Relaxed structures: Fm-3m TiN(100) on P63/mmc Tm(0001)

6 cells of TiN(100) on 5 of Tm(0001), with [01-1] along [1-100]; the film is strained by +2.7% and −1.2% in the plane and −0.1% along its normal. The learned potential PET-MAD placed the film on the substrate, for up to three pairs of terminations. DFT then relaxed up to 6 Å on each side of the interface, with the rest of the substrate held and the rest of the film rigid, and the same atoms of each slab alone.

The interface (36 N, 36 Ti and 25 Tm atoms), relaxed in r2SCAN+rVV10:
97
Lattice="0 6.1451 0 -8.8697 -3.0725 0 0 0 38.4" pbc="T T F"
Tm -7.095 -2.062 6.9
Tm -5.321 1.011 6.9
Tm -1.773 1.011 6.9
Tm -3.547 4.083 6.9
Tm 0.001 4.083 6.9
Tm -5.321 -1.027 9.686
Tm -7.095 2.046 9.686
Tm -3.547 2.046 9.686
Tm 0.001 2.046 9.686
Tm -1.773 5.118 9.686
Tm -7.096 -2.048 12.585
Tm -5.322 1.024 12.585
Tm -1.774 1.024 12.585
Tm -3.548 4.097 12.585
Tm 0 4.097 12.585
Tm -8.86 -0.961 15.342
Tm -3.513 2.114 15.342
Tm -5.335 -0.946 15.369
Tm -7.042 2.127 15.366
Tm -1.754 5.173 15.396
Tm -7.284 -2.114 18.254
Tm -8.558 0.962 18.281
Tm -5.047 0.957 18.258
Tm -1.727 0.997 18.263
Tm -3.798 4.034 18.276
N -7.67 0.965 20.545
N -4.628 4.036 20.549
N -1.712 4.033 20.524
N -7.598 -2.111 20.581
N -4.704 0.964 20.581
N -1.716 0.966 20.575
Ti -6.153 -0.573 20.762
Ti -3.175 -0.562 20.783
Ti -6.149 2.501 20.762
Ti -3.18 2.486 20.786
Ti -0.248 2.483 20.788
Ti -0.251 5.588 20.786
Ti -7.628 -2.105 22.771
N -6.15 -0.57 22.765
N -3.194 -0.566 22.779
Ti -7.63 0.967 22.761
Ti -4.67 0.961 22.768
Ti -1.714 0.962 22.789
N -6.147 2.504 22.764
N -3.194 2.5 22.777
N -0.236 2.5 22.779
Ti -4.668 4.045 22.76
Ti -1.713 4.042 22.793
N -0.232 5.58 22.78
N -7.626 -2.104 24.89
Ti -6.147 -0.565 24.857
Ti -3.193 -0.57 24.859
N -7.627 0.968 24.888
N -4.67 0.969 24.89
N -1.713 0.969 24.896
Ti -6.15 2.503 24.858
Ti -3.194 2.507 24.859
Ti -0.233 2.508 24.859
N -4.671 4.04 24.887
N -1.715 4.039 24.894
Ti -0.235 5.573 24.859
Ti -7.628 -2.104 26.989
N -6.147 -0.568 26.962
N -3.191 -0.568 26.962
Ti -7.628 0.969 26.989
Ti -4.671 0.969 26.989
Ti -1.715 0.969 26.989
N -6.147 2.504 26.962
N -3.191 2.504 26.962
N -0.234 2.504 26.962
Ti -4.671 4.042 26.989
Ti -1.715 4.042 26.989
N -0.234 5.577 26.962
N -7.625 -2.105 29.085
Ti -6.149 -0.569 29.066
Ti -3.192 -0.569 29.066
N -7.625 0.967 29.085
N -4.669 0.967 29.085
N -1.712 0.967 29.085
Ti -6.149 2.503 29.066
Ti -3.192 2.503 29.066
Ti -0.236 2.503 29.066
N -4.669 4.04 29.085
N -1.712 4.04 29.085
Ti -0.236 5.576 29.066
Ti -7.625 -2.106 31.059
Ti -7.625 0.967 31.059
Ti -4.669 0.966 31.059
Ti -1.712 0.967 31.059
Ti -4.669 4.039 31.059
Ti -1.712 4.039 31.059
N -6.146 -0.568 31.232
N -3.189 -0.568 31.232
N -6.146 2.505 31.232
N -3.189 2.505 31.232
N -0.233 2.505 31.232
N -0.233 5.577 31.232

The strained slab of Fm-3m TiN(100) alone (36 N and 36 Ti atoms), relaxed in r2SCAN+rVV10:
72
Lattice="0 6.1451 0 -8.8697 -3.0725 0 0 0 24" pbc="T T F"
N -7.609 -2.054 6.703
N -7.609 1.018 6.703
N -4.652 1.018 6.703
N -1.696 1.018 6.703
N -4.653 4.091 6.703
N -1.696 4.091 6.703
Ti -6.131 -0.518 6.867
Ti -3.175 -0.518 6.867
Ti -6.131 2.554 6.868
Ti -3.175 2.555 6.867
Ti -0.218 2.554 6.867
Ti -0.218 5.627 6.867
N -6.131 -0.518 8.836
N -3.174 -0.518 8.836
N -6.131 2.555 8.836
N -3.175 2.555 8.836
N -0.218 2.555 8.836
N -0.218 5.627 8.836
Ti -7.609 -2.053 8.879
Ti -7.61 1.018 8.879
Ti -4.653 1.018 8.879
Ti -1.696 1.019 8.879
Ti -4.652 4.091 8.879
Ti -1.696 4.091 8.879
Ti -6.131 -0.518 10.93
Ti -3.175 -0.518 10.93
Ti -6.131 2.555 10.93
Ti -3.174 2.555 10.93
Ti -0.218 2.555 10.93
Ti -0.218 5.627 10.93
N -7.609 -2.054 10.978
N -7.609 1.019 10.978
N -4.653 1.018 10.978
N -1.696 1.018 10.978
N -4.653 4.091 10.978
N -1.696 4.091 10.978
N -6.13 -0.518 13.041
N -3.173 -0.518 13.041
N -6.13 2.555 13.041
N -3.173 2.555 13.041
N -0.217 2.555 13.041
N -0.217 5.627 13.041
Ti -7.61 -2.053 13.068
Ti -7.61 1.019 13.068
Ti -4.654 1.019 13.068
Ti -1.697 1.019 13.068
Ti -4.654 4.092 13.068
Ti -1.697 4.092 13.068
Ti -6.131 -0.519 15.145
Ti -3.175 -0.519 15.145
Ti -6.131 2.554 15.145
Ti -3.175 2.554 15.145
Ti -0.218 2.554 15.145
Ti -0.218 5.626 15.145
N -7.608 -2.055 15.164
N -7.608 1.018 15.164
N -4.651 1.018 15.164
N -1.695 1.018 15.164
N -4.651 4.09 15.164
N -1.695 4.09 15.164
Ti -7.608 -2.056 17.137
Ti -7.608 1.017 17.137
Ti -4.651 1.017 17.137
Ti -1.695 1.017 17.137
Ti -4.651 4.089 17.137
Ti -1.695 4.09 17.137
N -6.128 -0.517 17.311
N -3.172 -0.517 17.311
N -6.128 2.555 17.311
N -3.172 2.555 17.311
N -0.215 2.555 17.311
N -0.215 5.628 17.311
